Relaxed structures from a DFT study of interstitial Ni at the threading screw (c-type) dislocation in GaN (P63mc)

They can include metastable forms and reference structures, such as a clean host or a free molecule. Learned potentials proposed many of the starting structures, and made any amorphous part.

The defect in the dipole's cell (Ga336N336Ni, charge -2), relaxed in r2SCAN:
673
Lattice="17.5781 -19.2567 2.5678 20.6375 19.2567 -2.5087 0 0 10.3674" pbc="T T T"
N 16.971 10.529 -1.352
N 15.403 13.287 -1.428
N 23.316 10.562 -1.289
N 24.906 13.326 -1.28
N 20.145 10.546 -1.243
N 18.566 13.303 -1.208
N 21.737 13.318 -1.163
N 20.153 16.075 -0.968
N 23.315 16.088 -0.992
Ga 13.746 8.707 -0.929
Ga 26.521 8.721 -0.849
Ga 15.351 11.453 -0.823
Ga 15.337 5.955 -0.659
Ga 16.939 8.704 -0.689
Ga 24.929 11.472 -0.714
Ga 24.912 5.984 -0.633
Ga 20.134 8.714 -0.591
Ga 23.326 8.726 -0.645
Ga 18.54 11.455 -0.629
Ga 21.734 11.467 -0.593
Ga 16.95 14.208 -0.605
Ga 18.533 5.964 -0.503
Ga 21.726 5.972 -0.494
Ga 20.14 14.209 -0.474
Ga 23.331 14.218 -0.506
N 4.262 3.244 -0.252
Ga 16.94 3.216 -0.322
Ga 20.129 3.223 -0.269
Ga 23.313 3.229 -0.324
Ga 18.555 16.961 -0.277
Ga 21.727 16.964 -0.235
Ga 12.192 0.463 0.026
Ga 15.371 0.468 -0.003
Ga 18.547 0.469 0.008
Ga 21.711 0.477 0.013
Ga 24.857 0.486 -0.006
N 32.829 3.221 0.028
N 7.5 3.235 0.058
N 9.265 0.393 0.237
Ga 2.643 2.29 0.229
Ga 16.995 -2.287 0.327
Ga 23.369 -2.267 0.363
Ga 30.351 0.816 0.406
Ga 5.835 2.288 0.353
Ga 34.429 2.269 0.382
Ga 13.818 -2.286 0.49
N 9.051 5.956 0.498
N 31.189 5.964 0.544
Ga 26.564 -2.242 0.577
N 10.616 8.71 0.683
Ga 24.972 -5.017 0.76
N 8.951 -3.15 0.789
Ni 31.054 2.887 0.797
N 10.736 3.22 0.807
N 29.65 8.742 0.784
N 7.435 -5.93 0.939
Ga 12.241 -5.03 0.924
Ga 10.634 -2.247 0.949
Ga 9.051 2.388 0.873
Ga 7.395 5.037 0.87
Ga 32.864 5.012 0.869
N 29.245 3.319 1.025
N 12.215 5.951 0.967
N 27.994 6.038 0.996
N 13.786 8.704 1.027
Ga 28.165 -4.973 1.147
N 31.463 -3.198 1.076
Ga 8.984 7.787 1.141
N 26.46 8.763 1.105
N 15.387 11.446 1.131
Ga 10.649 -7.782 1.168
N 24.893 11.508 1.241
N 5.827 -3.169 1.324
N 15.359 5.926 1.297
N 24.843 6.009 1.317
N 16.955 8.691 1.265
N 23.29 8.743 1.307
N 18.553 11.46 1.323
N 16.986 14.216 1.345
Ga 29.74 -7.775 1.419
Ga 9.066 -4.991 1.381
N 13.787 3.142 1.44
N 26.308 3.292 1.393
Ga 10.579 5.031 1.388
N 20.126 8.71 1.361
N 21.721 11.486 1.36
N 23.315 14.255 1.448
Ga 7.481 -7.779 1.526
N 34.572 -3.18 1.477
Ga 29.898 -2.178 1.508
Ga 29.615 5.114 1.479
N 18.532 5.939 1.451
N 21.699 5.96 1.459
Ga 12.159 7.796 1.527
N 20.147 14.235 1.479
Ga 31.354 -5.035 1.631
N 27.643 0.557 1.605
N 16.947 3.171 1.634
N 23.25 3.203 1.628
Ga 28.088 7.844 1.604
Ga 13.75 10.55 1.624
N 7.173 -0.376 1.668
N 20.11 3.187 1.685
Ga 26.515 10.582 1.747
N 18.574 16.994 1.676
N 21.734 17.002 1.719
Ga 5.884 -5.036 1.798
N 1.074 -0.412 1.84
N 4.189 -0.393 1.805
N 33.104 -0.333 1.774
Ga 15.338 7.79 1.832
Ga 15.363 13.273 1.803
Ga 7.406 -2.257 1.898
N 36.174 -0.412 1.878
N 30.268 -0.326 1.894
N 24.783 0.42 1.942
Ga 13.742 5.033 1.867
Ga 26.467 5.112 1.881
Ga 24.906 7.839 1.885
Ga 16.945 10.534 1.878
Ga 23.326 10.571 1.943
Ga 24.931 13.323 1.95
N 12.241 0.293 1.981
N 15.391 0.398 1.952
N 18.544 0.42 1.963
N 21.685 0.428 1.967
Ga 27.882 2.329 1.985
Ga 18.534 7.795 1.998
Ga 21.726 7.81 2.015
Ga 20.137 10.548 1.987
Ga 18.548 13.285 2.019
Ga 32.966 -2.243 2.086
Ga 12.221 2.223 2.057
Ga 16.936 5.046 2.1
Ga 23.309 5.069 2.106
Ga 21.737 13.305 2.067
N 18.629 -16.02 2.248
Ga 4.264 -2.282 2.191
N 2.641 2.354 2.185
Ga 20.126 5.055 2.172
Ga 23.333 16.057 2.236
N 15.412 -16.036 2.308
N 16.997 -2.339 2.282
N 20.177 -2.332 2.258
N 23.363 -2.337 2.321
Ga 8.811 0.346 2.31
Ga 15.365 2.291 2.321
Ga 24.86 2.319 2.288
N 5.817 2.38 2.302
N 34.482 2.378 2.346
Ga 20.141 16.041 2.261
N 13.827 -2.361 2.442
Ga 18.537 2.301 2.401
Ga 21.706 2.309 2.402
N 17.006 -13.29 2.51
N 20.218 -13.283 2.511
N 18.599 -5.076 2.486
N 21.792 -5.075 2.524
N 26.581 -2.342 2.544
N 18.607 -10.551 2.612
N 17.006 -7.815 2.639
N 20.204 -7.813 2.616
N 15.41 -5.083 2.594
Ga 2.631 0.464 2.586
Ga 5.732 0.475 2.587
Ga 34.624 0.472 2.65
N 13.793 -13.279 2.674
N 23.428 -13.287 2.689
N 15.403 -10.551 2.7
N 21.813 -10.548 2.682
N 23.404 -7.807 2.745
N 24.988 -5.064 2.714
Ga 16.979 -0.455 2.704
Ga 20.132 -0.45 2.703
Ga 23.271 -0.443 2.721
Ga 26.439 -0.397 2.681
Ga 37.717 0.461 2.651
Ga 31.704 0.732 2.682
Ga 17.023 -16.973 2.793
N 13.808 -7.819 2.814
Ga 13.833 -0.459 2.759
N 8.969 2.272 2.829
N 31.236 2.595 2.771
N 7.426 5.063 2.824
N 32.872 5.162 2.826
N 12.194 -10.54 2.944
N 25.014 -10.55 2.908
N 12.23 -5.091 2.876
N 10.679 -2.421 2.909
N 26.596 -7.799 3.016
Ga 18.597 -3.207 2.979
Ga 21.774 -3.201 3.004
Ga 4.214 3.216 2.975
Ga 15.41 -14.236 3.13
Ga 18.609 -14.222 3.06
Ga 21.796 -14.218 3.146
N 10.61 -7.77 3.125
N 28.187 -5.055 3.1
Ga 15.433 -3.214 3.074
Ga 10.714 -0.536 3.115
N 9.03 7.77 3.099
Ga 17.012 -11.477 3.247
Ga 20.2 -11.467 3.241
Ga 17.019 -5.966 3.211
Ga 20.196 -5.958 3.18
Ga 24.964 -3.17 3.151
Ga 18.608 -8.717 3.261
Ga 21.791 -8.709 3.319
Ga 23.378 -5.946 3.297
N 9.013 -4.991 3.341
Ga 7.382 3.183 3.271
Ga 32.918 3.292 3.252
N 10.626 4.974 3.35
Ga 13.825 -11.475 3.412
Ga 23.383 -11.465 3.398
Ga 15.427 -8.725 3.357
N 29.781 -7.788 3.376
Ga 13.848 -5.981 3.399
Ga 12.299 -3.244 3.376
N 29.871 -2.444 3.432
N 29.622 5.123 3.411
Ga 24.971 -8.707 3.524
N 7.434 -7.749 3.483
N 12.201 7.755 3.485
Ga 12.235 -8.714 3.597
Ga 26.55 -5.941 3.57
N 31.412 -5.07 3.583
Ga 28.152 -3.196 3.619
N 28.055 7.826 3.56
N 13.788 10.529 3.581
Ga 10.642 -11.477 3.73
Ga 10.655 -5.938 3.747
Ga 8.979 5.931 3.723
N 26.485 10.578 3.702
Ga 28.148 -8.701 3.848
N 5.851 -4.978 3.756
Ga 29.791 -0.527 3.819
N 13.789 4.988 3.825
N 26.448 5.08 3.84
Ga 31.302 5.967 3.775
N 15.371 7.765 3.788
N 24.885 7.821 3.839
N 16.967 10.531 3.832
N 15.387 13.291 3.755
Ga 9.063 -8.694 3.937
N 7.437 -2.17 3.857
N 27.932 2.314 3.91
Ga 29.643 3.236 3.898
Ga 10.571 8.707 3.911
N 20.145 10.545 3.94
N 23.313 10.568 3.896
N 24.902 13.332 3.905
Ga 29.742 -5.941 3.988
Ga 9.083 -3.168 3.995
N 33.008 -2.266 4.025
N 12.237 2.179 4.002
Ga 10.562 3.143 4.001
N 18.548 7.779 3.952
N 21.72 7.796 3.969
Ga 29.702 8.722 4.011
N 18.569 13.292 3.971
N 21.734 13.32 4.021
N 4.269 -2.232 4.147
N 16.956 5.013 4.054
N 20.127 5.028 4.126
N 23.293 5.045 4.062
Ga 7.481 -5.931 4.167
N 24.851 2.29 4.249
Ga 12.15 5.938 4.195
N 20.144 16.073 4.216
N 23.31 16.091 4.192
Ga 31.376 -3.259 4.307
N 15.371 2.248 4.275
Ga 28.098 5.995 4.251
Ga 13.746 8.706 4.255
Ga 26.515 8.738 4.339
N 18.54 2.265 4.356
N 21.704 2.274 4.357
Ga 15.345 11.454 4.36
N 2.673 0.505 4.537
N 5.865 0.538 4.519
Ga 15.337 5.954 4.525
Ga 16.937 8.704 4.495
Ga 23.322 8.731 4.54
Ga 24.925 11.479 4.472
Ga 5.904 -3.177 4.55
N 31.407 0.46 4.603
N 34.57 0.496 4.6
N 37.72 0.497 4.604
Ga 26.477 3.274 4.64
Ga 24.908 5.997 4.55
Ga 20.133 8.713 4.592
Ga 18.542 11.449 4.554
Ga 21.732 11.469 4.592
Ga 16.954 14.185 4.573
Ga 34.539 -3.232 4.687
N 13.767 -0.509 4.715
N 16.958 -0.492 4.659
N 20.131 -0.486 4.658
N 23.281 -0.487 4.674
N 26.389 -0.485 4.658
Ga 13.735 3.204 4.663
Ga 18.533 5.964 4.681
Ga 21.725 5.976 4.69
Ga 20.137 14.207 4.71
Ga 23.328 14.221 4.678
N 17.038 -16.908 4.751
Ga 28.025 0.522 4.817
N 18.582 -3.23 4.934
Ga 7.513 -0.405 4.908
N 4.266 3.244 4.931
Ga 16.941 3.216 4.862
Ga 20.129 3.225 4.916
Ga 23.308 3.24 4.859
Ga 18.536 16.945 4.909
Ga 21.719 16.962 4.949
N 18.617 -14.168 5.015
N 15.382 -3.234 5.03
N 21.78 -3.23 4.961
Ga 32.962 -0.51 5.013
Ga 4.274 -0.45 5.042
N 15.422 -14.159 5.087
N 21.809 -14.164 5.099
N 20.199 -5.968 5.134
N 24.985 -3.228 5.112
Ga 1.084 -0.462 5.075
Ga 36.129 -0.475 5.122
N 10.465 -0.405 5.094
Ga 24.869 0.51 5.148
N 17.012 -11.435 5.2
N 20.211 -11.436 5.194
N 18.607 -8.703 5.215
N 16.998 -5.967 5.164
Ga 12.193 0.464 5.21
Ga 15.373 0.469 5.182
Ga 18.55 0.471 5.194
Ga 21.718 0.481 5.201
N 7.503 3.234 5.242
N 32.905 3.266 5.189
N 15.406 -8.697 5.31
N 21.809 -8.706 5.273
N 23.404 -5.969 5.253
N 12.163 -3.207 5.339
N 13.816 -11.415 5.366
N 23.411 -11.448 5.352
N 13.792 -5.963 5.355
N 9.265 0.393 5.422
Ga 2.65 2.29 5.413
Ga 15.444 -16.042 5.529
Ga 18.62 -16.044 5.476
N 25.008 -8.72 5.481
N 26.602 -5.967 5.531
Ga 16.996 -2.285 5.512
Ga 20.18 -2.28 5.486
Ga 23.364 -2.265 5.548
Ga 5.838 2.288 5.537
N 12.199 -8.694 5.553
N 28.219 -3.203 5.583
Ga 34.504 2.276 5.559
Ga 17.021 -13.297 5.739
Ga 20.2 -13.293 5.741
N 10.609 -11.439 5.687
N 10.591 -5.934 5.707
Ga 18.603 -5.035 5.717
Ga 13.819 -2.284 5.674
Ga 26.546 -2.241 5.722
N 9.052 5.953 5.681
N 31.25 5.963 5.734
Ga 18.609 -10.543 5.842
N 28.195 -8.726 5.806
Ga 20.2 -7.788 5.847
Ga 15.421 -5.04 5.824
Ga 21.787 -5.03 5.754
Ga 31.349 2.234 5.768
Ga 13.852 -13.274 5.907
Ga 23.379 -13.299 5.915
Ga 15.431 -10.539 5.932
Ga 21.792 -10.541 5.911
N 9.019 -8.691 5.893
Ga 17.017 -7.79 5.87
N 29.788 -5.955 5.948
Ga 24.968 -5.015 5.942
N 29.635 3.197 5.872
N 10.617 8.703 5.867
Ga 13.832 -7.792 6.045
Ga 23.385 -7.785 5.974
N 8.95 -3.146 5.974
N 10.738 3.218 5.992
N 29.662 8.726 5.968
Ga 24.976 -10.551 6.136
N 7.434 -5.923 6.123
Ga 12.242 -5.025 6.108
Ga 10.634 -2.245 6.133
Ga 9.053 2.387 6.058
Ga 7.396 5.036 6.054
Ga 32.894 5.01 6.085
Ga 12.241 -10.54 6.171
Ga 26.56 -7.783 6.242
N 31.396 -3.181 6.244
N 12.217 5.948 6.151
N 28.078 5.956 6.201
N 13.789 8.696 6.211
Ga 28.133 -5.01 6.32
Ga 8.984 7.784 6.325
N 26.488 8.728 6.293
N 15.393 11.431 6.313
Ga 10.651 -7.772 6.353
N 16.961 8.683 6.449
N 24.904 11.494 6.426
N 5.824 -3.165 6.509
N 15.364 5.921 6.481
N 24.899 5.953 6.505
N 20.138 8.698 6.546
N 23.312 8.719 6.494
N 18.564 11.443 6.507
N 21.731 11.475 6.545
N 17.009 14.178 6.526
Ga 29.737 -7.781 6.602
Ga 9.066 -4.987 6.565
N 34.571 -3.217 6.638
Ga 29.696 -2.281 6.583
N 13.792 3.14 6.625
N 26.512 3.167 6.59
Ga 10.58 5.029 6.572
Ga 29.728 4.968 6.581
N 18.543 5.932 6.635
N 21.723 5.944 6.644
N 23.322 14.25 6.632
Ga 7.479 -7.771 6.71
Ga 12.16 7.792 6.711
N 20.156 14.227 6.663
Ga 31.329 -5.031 6.814
N 28.212 0.359 6.798
N 16.959 3.167 6.819
N 23.324 3.181 6.816
Ga 28.119 7.79 6.787
Ga 13.755 10.54 6.809
N 32.988 -0.476 6.948
N 7.171 -0.374 6.853
N 20.139 3.179 6.871
Ga 26.526 10.559 6.929
N 18.582 16.981 6.863
N 21.739 17 6.902
Ga 5.882 -5.032 6.982
N 1.054 -0.414 7.027
N 4.182 -0.392 6.99
Ga 15.342 7.785 7.017
Ga 15.375 13.256 6.985
Ga 7.404 -2.255 7.083
N 29.482 -0.366 7.118
N 36.12 -0.43 7.073
N 15.401 0.397 7.137
N 18.569 0.419 7.148
N 24.939 0.411 7.106
Ga 28.215 2.302 7.075
Ga 13.745 5.031 7.051
Ga 26.534 5.042 7.063
Ga 24.931 7.804 7.067
Ga 16.951 10.525 7.062
Ga 23.337 10.555 7.126
Ga 24.936 13.314 7.133
N 12.246 0.292 7.165
N 21.748 0.424 7.154
Ga 12.225 2.221 7.242
Ga 18.541 7.789 7.182
Ga 21.738 7.798 7.201
Ga 20.147 10.536 7.172
Ga 18.564 13.265 7.206
Ga 32.953 -2.351 7.26
Ga 16.943 5.043 7.284
Ga 23.337 5.052 7.294
Ga 21.745 13.297 7.251
N 18.641 -16.015 7.43
Ga 4.26 -2.28 7.375
N 20.191 -2.329 7.442
N 2.639 2.353 7.369
Ga 20.14 5.049 7.357
Ga 20.151 16.036 7.445
Ga 23.337 16.054 7.42
N 15.449 -16.013 7.482
N 17.004 -2.337 7.466
N 23.391 -2.33 7.506
Ga 8.81 0.347 7.496
Ga 15.372 2.29 7.506
Ga 24.954 2.307 7.483
N 34.499 2.33 7.508
N 5.816 2.381 7.486
N 13.831 -2.361 7.625
Ga 18.554 2.3 7.586
Ga 21.747 2.307 7.587
N 17.017 -13.282 7.694
N 20.222 -13.281 7.695
N 18.603 -5.073 7.67
N 21.797 -5.068 7.708
N 26.627 -2.386 7.698
Ga 31.406 0.375 7.681
N 31.394 2.212 7.681
N 18.611 -10.547 7.796
N 17.008 -7.812 7.823
N 20.207 -7.809 7.8
N 15.412 -5.081 7.778
Ga 26.543 -0.454 7.843
Ga 34.515 0.433 7.806
Ga 2.618 0.463 7.769
Ga 5.727 0.476 7.771
Ga 37.681 0.452 7.831
N 13.813 -13.276 7.865
N 23.429 -13.288 7.872
N 15.409 -10.547 7.886
N 21.815 -10.547 7.866
N 23.405 -7.807 7.929
N 24.992 -5.064 7.898
Ga 13.838 -0.46 7.943
Ga 16.993 -0.454 7.888
Ga 20.167 -0.447 7.886
Ga 23.355 -0.435 7.902
Ga 17.043 -16.97 7.979
N 13.811 -7.817 7.998
N 8.968 2.273 8.014
N 32.837 5.037 8.035
N 7.425 5.063 8.008
N 25.012 -10.556 8.091
N 12.202 -10.538 8.129
N 12.231 -5.092 8.06
N 10.68 -2.422 8.093
Ga 18.616 -14.22 8.246
N 26.588 -7.82 8.198
Ga 18.606 -3.203 8.163
Ga 21.791 -3.191 8.189
Ga 4.212 3.215 8.159
Ga 15.429 -14.227 8.322
Ga 21.798 -14.218 8.33
N 10.611 -7.774 8.31
N 28.171 -5.125 8.281
Ga 15.437 -3.213 8.258
Ga 24.989 -3.168 8.343
Ga 10.716 -0.536 8.298
N 9.03 7.771 8.283
Ga 17.018 -11.472 8.432
Ga 20.202 -11.465 8.426
Ga 18.61 -8.714 8.446
Ga 17.022 -5.963 8.395
Ga 20.2 -5.953 8.364
Ga 32.844 3.117 8.443
Ga 15.429 -8.723 8.542
Ga 21.792 -8.707 8.503
Ga 23.379 -5.944 8.48
N 9.014 -4.993 8.526
N 29.855 -2.634 8.516
Ga 7.381 3.184 8.455
N 10.625 4.975 8.534
Ga 13.831 -11.474 8.599
Ga 23.382 -11.467 8.583
N 29.784 -7.807 8.559
Ga 13.85 -5.98 8.583
Ga 12.3 -3.244 8.56
N 29.611 4.959 8.559
Ga 24.965 -8.717 8.71
N 7.438 -7.758 8.668
N 12.201 7.756 8.669
N 28.066 7.788 8.74
Ga 12.238 -8.715 8.782
Ga 26.532 -5.973 8.764
N 31.422 -5.101 8.765
Ga 28.131 -3.302 8.836
N 13.79 10.531 8.766
Ga 10.653 -11.486 8.919
Ga 10.656 -5.941 8.931
N 5.854 -4.982 8.94
Ga 8.979 5.933 8.906
Ga 31.261 5.891 8.946
N 26.49 10.563 8.883
Ga 28.147 -8.71 9.032
N 7.438 -2.171 9.041
Ga 29.535 -0.852 9.032
N 27.957 2.246 9.038
N 13.789 4.989 9.009
N 26.446 5.042 9.012
N 15.372 7.766 8.972
N 24.89 7.806 9.019
Ga 9.066 -8.707 9.12
N 18.549 7.778 9.135
Ga 10.571 8.71 9.094
Ga 29.75 -5.966 9.174
Ga 9.083 -3.17 9.178
N 33.061 -2.376 9.199
N 12.235 2.179 9.186
Ga 10.561 3.143 9.184
N 16.956 5.013 9.238
N 23.294 5.034 9.246
N 21.722 7.792 9.153
Ga 29.702 8.702 9.195
N 4.271 -2.233 9.33
N 20.127 5.027 9.309
Ga 7.483 -5.937 9.351
N 24.854 2.26 9.43
Ga 29.64 3.156 9.403
Ga 12.15 5.939 9.379
Ga 28.104 5.946 9.409
Ga 31.392 -3.288 9.499
N 31.313 -0.178 9.497
N 15.369 2.248 9.459
N 18.539 2.264 9.539
N 21.703 2.271 9.538
Ga 5.906 -3.18 9.734
N 2.669 0.504 9.72
N 5.863 0.538 9.702
N 26.307 -0.577 9.767
N 16.956 -0.494 9.841
N 20.125 -0.489 9.836
N 23.269 -0.493 9.846
N 34.53 0.477 9.755
N 37.708 0.494 9.782
Ga 13.734 3.204 9.847
Ga 26.49 3.245 9.819
N 17.038 -16.917 9.934
Ga 34.573 -3.282 9.887
N 13.765 -0.511 9.898
N 18.582 -3.233 10.117
N 21.782 -3.232 10.144
Ga 7.512 -0.406 10.091
Ga 27.85 0.494 10.133
N 18.612 -14.173 10.2
N 15.381 -3.237 10.214
Ga 32.996 -0.597 10.171
Ga 4.272 -0.45 10.224
N 15.411 -14.185 10.277
N 21.808 -14.164 10.284
N 16.996 -5.973 10.349
N 20.199 -5.969 10.318
N 24.999 -3.233 10.305
Ga 1.077 -0.461 10.254
Ga 36.113 -0.472 10.29
N 10.464 -0.406 10.276
N 17.006 -11.444 10.385
N 20.209 -11.438 10.379
N 18.604 -8.707 10.399
N 23.406 -5.97 10.437
N 23.411 -11.447 10.537
N 15.399 -8.712 10.496
N 21.809 -8.706 10.457
N 13.79 -5.971 10.539
N 12.163 -3.211 10.523
N 13.799 -11.457 10.553
Ga 15.428 -16.074 10.717
Ga 18.615 -16.051 10.66
N 12.195 -8.715 10.739
N 25.013 -8.715 10.667
N 26.618 -5.952 10.724
Ga 20.18 -2.282 10.669
N 28.278 -3.143 10.81
Ga 17.009 -13.309 10.923
Ga 20.196 -13.296 10.924
N 10.6 -11.491 10.877
N 10.591 -5.941 10.89
Ga 18.601 -5.039 10.9
Ga 21.788 -5.032 10.937
Ga 18.603 -10.548 11.026
N 28.197 -8.722 10.99
Ga 20.198 -7.79 11.03
Ga 15.419 -5.044 11.008
Ga 13.814 -13.332 11.087
Ga 23.378 -13.298 11.099
Ga 15.415 -10.56 11.115
Ga 21.79 -10.542 11.095
N 9.021 -8.708 11.076
Ga 17.012 -7.798 11.054
N 29.8 -5.949 11.134
Ga 13.826 -7.803 11.228
Ga 23.385 -7.785 11.158
Ga 24.978 -10.547 11.32
Ga 12.229 -10.569 11.355
Ga 26.568 -7.771 11.429
